Relaxed structures: I4/mmm MoSi2(110) on P63/mmc WSe2(0001)

4 cells of MoSi2(110) on 7 of WSe2(0001), with [1-1-1] along [5-4-10]; the film is strained by −3.3% and −3.5% in the plane and +0.8% along its normal. The learned potential PET-MAD placed the film on the substrate, for up to three pairs of terminations. DFT then relaxed up to 6 Å on each side of the interface, with the rest of the substrate held and the rest of the film rigid, and the same atoms of each slab alone.

The interface (24 Mo, 56 Se, 48 Si and 28 W atoms), relaxed in r2SCAN+rVV10:
156
Lattice="-1.6497 8.5719 0 -6.5986 -5.7146 0 0 0 50.4" pbc="T T F"
Se -6.592 -1.912 6.523
Se -3.293 -1.912 6.523
Se -4.942 0.946 6.523
Se -1.643 0.946 6.523
Se -6.592 3.803 6.523
Se -3.293 3.803 6.523
Se -1.643 6.66 6.523
W -6.595 -3.817 8.187
W -4.945 -0.959 8.187
W -1.646 -0.959 8.187
W -6.595 1.898 8.187
W -3.296 1.898 8.187
W -4.945 4.755 8.187
W -1.646 4.755 8.187
Se -6.595 -1.912 9.847
Se -3.296 -1.912 9.847
Se -4.945 0.945 9.847
Se -1.646 0.945 9.847
Se -6.595 3.803 9.847
Se -3.296 3.803 9.847
Se -1.646 6.66 9.847
Se -6.599 -3.81 13.163
Se -4.949 -0.952 13.163
Se -1.65 -0.952 13.163
Se -6.599 1.905 13.163
Se -3.299 1.905 13.163
Se -4.949 4.762 13.163
Se -1.65 4.762 13.163
W -6.599 -1.905 14.829
W -3.299 -1.905 14.829
W -4.949 0.952 14.829
W -1.65 0.952 14.829
W -6.599 3.81 14.829
W -3.299 3.81 14.829
W -1.65 6.667 14.829
Se -6.599 -3.81 16.496
Se -4.949 -0.952 16.496
Se -1.65 -0.952 16.496
Se -6.599 1.905 16.496
Se -3.299 1.905 16.496
Se -4.949 4.762 16.496
Se -1.65 4.762 16.496
Se -6.599 -1.905 19.705
Se -3.299 -1.905 19.705
Se -4.949 0.952 19.705
Se -1.65 0.952 19.705
Se -6.599 3.81 19.705
Se -3.299 3.81 19.705
Se -1.65 6.667 19.705
W -6.599 -3.81 21.371
W -4.949 -0.952 21.371
W -1.65 -0.952 21.371
W -6.599 1.905 21.371
W -3.299 1.905 21.371
W -4.949 4.762 21.371
W -1.65 4.762 21.371
Se -6.599 -1.905 23.037
Se -3.299 -1.905 23.037
Se -4.949 0.952 23.037
Se -1.65 0.952 23.037
Se -6.599 3.81 23.037
Se -3.299 3.81 23.037
Se -1.65 6.667 23.037
Se -6.588 -3.811 26.245
Se -3.291 1.924 26.245
Se -4.915 -0.981 26.257
Se -1.614 -0.983 26.287
Se -6.618 1.891 26.262
Se -1.668 4.75 26.294
Se -4.943 4.777 26.286
W -6.597 -1.911 27.92
W -4.938 0.942 27.883
W -1.637 0.939 27.904
W -6.594 3.812 27.926
W -3.259 -1.906 27.967
W -3.323 3.808 27.964
W -1.637 6.636 27.979
Se -6.606 -3.809 29.548
Se -3.305 1.865 29.546
Se -4.941 -0.94 29.567
Se -6.555 1.891 29.578
Se -1.567 -0.908 29.674
Se -1.655 4.665 29.675
Se -5.016 4.794 29.674
Si -6.619 -3.802 32.396
Mo -4.13 -3.306 32.537
Si -5.81 -1.375 32.536
Mo -0.9 -0.458 32.522
Si -2.521 1.518 32.5
Si -6.671 2.918 32.498
Si -4.142 3.325 32.547
Mo -1.682 3.895 32.522
Si -3.361 -0.929 32.571
Si -7.433 0.528 32.582
Mo -4.992 0.99 32.633
Si -3.35 5.762 32.609
Mo -5.818 -4.722 34.784
Si -4.984 -2.352 34.781
Mo -2.515 -1.865 34.817
Mo -6.641 -0.44 34.816
Si -4.165 0.049 34.806
Si -1.683 0.512 34.768
Si -5.807 1.945 34.792
Mo -3.324 2.429 34.814
Si -0.862 2.903 34.756
Si -4.994 4.33 34.774
Si -2.499 4.793 34.797
Si -1.701 7.195 34.787
Si -6.632 -3.773 37.08
Mo -4.162 -3.295 37.074
Si -5.815 -1.387 37.09
Si -3.331 -0.916 37.095
Mo -0.861 -0.435 37.076
Si -7.456 0.514 37.09
Mo -4.986 0.995 37.077
Si -2.511 1.473 37.087
Si -6.643 2.904 37.079
Si -4.155 3.371 37.087
Mo -1.685 3.849 37.078
Si -3.34 5.756 37.091
Mo -5.81 -4.722 39.367
Si -4.984 -2.343 39.367
Mo -2.51 -1.865 39.367
Mo -6.635 -0.436 39.367
Si -4.161 0.042 39.367
Si -1.685 0.514 39.367
Si -5.809 1.943 39.367
Mo -3.335 2.421 39.367
Si -0.861 2.899 39.367
Si -4.986 4.328 39.367
Si -2.51 4.8 39.367
Si -1.686 7.185 39.367
Mo -4.157 -3.291 41.617
Mo -0.858 -0.434 41.617
Mo -4.982 0.994 41.617
Mo -1.682 3.852 41.617
Si -6.632 -3.768 41.657
Si -5.807 -1.386 41.657
Si -3.332 -0.91 41.657
Si -7.456 0.518 41.657
Si -2.508 1.471 41.657
Si -6.632 2.899 41.657
Si -4.157 3.375 41.657
Si -3.333 5.757 41.657
Mo -5.802 -4.717 43.833
Mo -2.502 -1.86 43.833
Mo -6.627 -0.431 43.833
Mo -3.327 2.426 43.833
Si -4.966 -2.348 43.933
Si -4.165 0.059 43.93
Si -1.667 0.509 43.933
Si -5.791 1.938 43.933
Si -0.866 2.916 43.93
Si -4.99 4.345 43.93
Si -2.491 4.795 43.933
Si -1.69 7.202 43.93

The strained slab of I4/mmm MoSi2(110) alone (24 Mo and 48 Si atoms), relaxed in r2SCAN+rVV10:
72
Lattice="-1.6497 8.5719 0 -6.5986 -5.7146 0 0 0 25.6" pbc="T T F"
Si -6.608 -3.795 7.075
Si -5.813 -1.384 7.076
Si -3.309 -0.937 7.075
Si -7.433 0.491 7.075
Si -2.513 1.473 7.075
Si -6.637 2.902 7.076
Si -4.134 3.348 7.075
Si -3.338 5.759 7.075
Mo -4.148 -3.304 7.159
Mo -0.849 -0.447 7.159
Mo -4.973 0.982 7.159
Mo -1.674 3.839 7.159
Si -4.968 -2.359 9.344
Si -4.155 0.037 9.345
Si -1.668 0.498 9.344
Si -5.792 1.927 9.344
Si -0.856 2.894 9.345
Si -4.98 4.323 9.345
Si -2.493 4.784 9.344
Si -1.681 7.18 9.345
Mo -5.799 -4.732 9.386
Mo -2.499 -1.875 9.386
Mo -6.623 -0.446 9.386
Mo -3.324 2.411 9.386
Si -6.622 -3.781 11.649
Si -5.803 -1.398 11.649
Si -3.323 -0.923 11.649
Si -7.447 0.505 11.649
Si -2.503 1.46 11.649
Si -6.627 2.888 11.649
Si -4.147 3.362 11.649
Si -3.328 5.746 11.649
Mo -4.15 -3.304 11.653
Mo -0.851 -0.446 11.653
Mo -4.975 0.982 11.653
Mo -1.676 3.84 11.653
Mo -5.801 -4.732 13.932
Si -4.976 -2.353 13.932
Mo -2.502 -1.875 13.932
Mo -6.626 -0.446 13.932
Si -4.152 0.032 13.932
Si -1.677 0.504 13.932
Si -5.801 1.932 13.932
Mo -3.327 2.411 13.932
Si -0.853 2.889 13.932
Si -4.977 4.318 13.932
Si -2.502 4.79 13.932
Si -1.678 7.175 13.932
Si -6.623 -3.778 16.222
Mo -4.149 -3.302 16.183
Si -5.799 -1.397 16.223
Si -3.324 -0.92 16.222
Mo -0.849 -0.444 16.183
Si -7.448 0.508 16.222
Mo -4.973 0.984 16.183
Si -2.499 1.461 16.223
Si -6.624 2.889 16.223
Si -4.149 3.365 16.222
Mo -1.674 3.842 16.183
Si -3.324 5.747 16.223
Mo -5.794 -4.727 18.398
Mo -2.494 -1.87 18.398
Mo -6.619 -0.441 18.398
Mo -3.319 2.416 18.398
Si -4.958 -2.358 18.498
Si -4.157 0.049 18.496
Si -1.658 0.499 18.498
Si -5.783 1.928 18.498
Si -0.858 2.906 18.496
Si -4.982 4.335 18.496
Si -2.483 4.785 18.498
Si -1.682 7.192 18.496
